Relaxed point defects in In6MoO12 (R-3)

Each is one defect in a periodic cell, named by the atoms that it adds and removes. Nearby atoms may have rearranged, and its site needn't be the most stable one. Unless it was free, the lattice is the bulk crystal's, which may come from another functional.

One O vacancy (In36Mo6O71, net moment 2 μB), relaxed in r2SCAN:
113
Lattice="0 -10.979 -2.9836 -9.5081 -27.4475 -2.9836 -9.5081 -10.979 -11.9346" pbc="T T T"
O -17.835 -42.324 -15.443
In -16.766 -44.238 -15.16
In -15.644 -37.523 -15.117
In -15.177 -33.687 -15.15
Mo -14.179 -30.149 -14.903
In -16.393 -40.959 -14.767
O -15.337 -42.882 -14.398
O -15.076 -39.404 -14.36
O -12.227 -24.823 -14.4
O -18.046 -37.155 -13.956
O -15.877 -30.045 -13.882
O -11.078 -21.817 -13.874
O -13.464 -31.584 -13.798
O -13.386 -28.873 -13.783
O -14.966 -34.311 -13.064
O -10.567 -28.744 -13.062
O -12.715 -35.97 -13.017
O -15.384 -37.042 -12.909
O -10.105 -25.815 -12.906
O -13.404 -26.512 -12.477
O -13.149 -23.042 -12.495
O -8.577 -18.347 -12.515
O -11.309 -32.638 -12.428
In -10.769 -18.196 -12.204
In -15.208 -39.213 -12.13
In -12.063 -24.962 -12.137
In -10.317 -14.481 -12.073
Mo -14.32 -35.751 -11.988
In -8.201 -20.328 -11.895
Mo -9.527 -11.082 -11.933
In -13.268 -32.177 -11.701
In -12.817 -28.435 -11.712
In -8.768 -24.177 -11.731
In -11.715 -21.678 -11.692
O -10.36 -20.138 -11.505
O -10.734 -23.564 -11.326
O -12.06 -30.359 -11.194
O -13.079 -34.302 -11.086
O -13.598 -37.105 -10.864
O -11.073 -27.34 -10.851
O -8.883 -12.473 -10.922
O -7.951 -16.687 -10.011
O -12.554 -41.431 -9.849
O -8.223 -20.271 -9.768
O -10.66 -34.306 -9.67
O -6.803 -13.624 -9.569
O -11.603 -38.349 -9.507
O -13.422 -32.019 -9.476
O -13.176 -28.54 -9.469
O -8.832 -23.734 -9.441
In -10.214 -19.769 -9.254
In -7.371 -22.291 -9.225
In -6.133 -15.528 -9.176
In -13.012 -34.039 -8.951
In -12.193 -30.417 -8.984
In -11.005 -23.688 -9.036
Mo -9.502 -16.486 -8.955
In -8.552 -29.417 -8.798
In -11.761 -27.15 -8.752
In -8.255 -25.633 -8.705
In -6.956 -18.967 -8.685
O -10.612 -29.102 -8.459
O -7.646 -11.31 -8.471
O -12.464 -35.97 -8.438
O -5.627 -17.38 -8.392
O -10.445 -25.611 -8.324
O -10.892 -32.144 -8.153
O -6.071 -20.969 -8.197
O -8.934 -18.273 -7.957
O -6.586 -24.325 -7.935
O -8.518 -15.186 -7.824
O -6.054 -7.898 -7.736
O -8.937 -21.467 -7.512
O -5.67 -14.887 -7.083
O -10.141 -36.74 -6.981
O -5.402 -12.068 -7.009
O -8.627 -29.295 -6.593
O -8.423 -25.857 -6.475
O -6.581 -18.905 -6.483
In -10.807 -29.267 -6.242
In -7.299 -27.764 -6.165
In -10.476 -25.529 -6.108
In -5.491 -17.015 -6.135
In -6.043 -20.84 -5.986
Mo -9.497 -21.999 -5.93
Mo -4.836 -13.68 -5.928
In -8.691 -35.102 -5.844
In -8.07 -31.187 -5.824
In -6.884 -24.534 -5.813
In -4.053 -10.396 -5.785
O -5.676 -22.867 -5.451
O -10.254 -31.125 -5.368
O -5.873 -26.397 -5.426
O -7.453 -16.563 -5.417
O -8.258 -20.652 -5.114
O -8.613 -23.309 -5.042
O -4.24 -15.347 -4.899
O -3.902 -12.471 -4.821
O -10.429 -28.603 -4.185
O -7.903 -27.616 -4.067
O -3.157 -19.267 -4.096
O -5.423 -17.821 -4.053
O -5.616 -20.597 -3.902
O -3.483 -6.457 -3.737
O -6.75 -24.599 -3.579
O -1.99 -16.271 -3.526
O -3.898 -10.004 -3.477
In -2.524 -8.429 -3.26
In -3.867 -15.746 -2.774
In -3.453 -11.912 -2.752
In -2.284 -5.017 -2.792
O -7.577 -22.182 -2.477
O -1.118 -6.968 -2.498
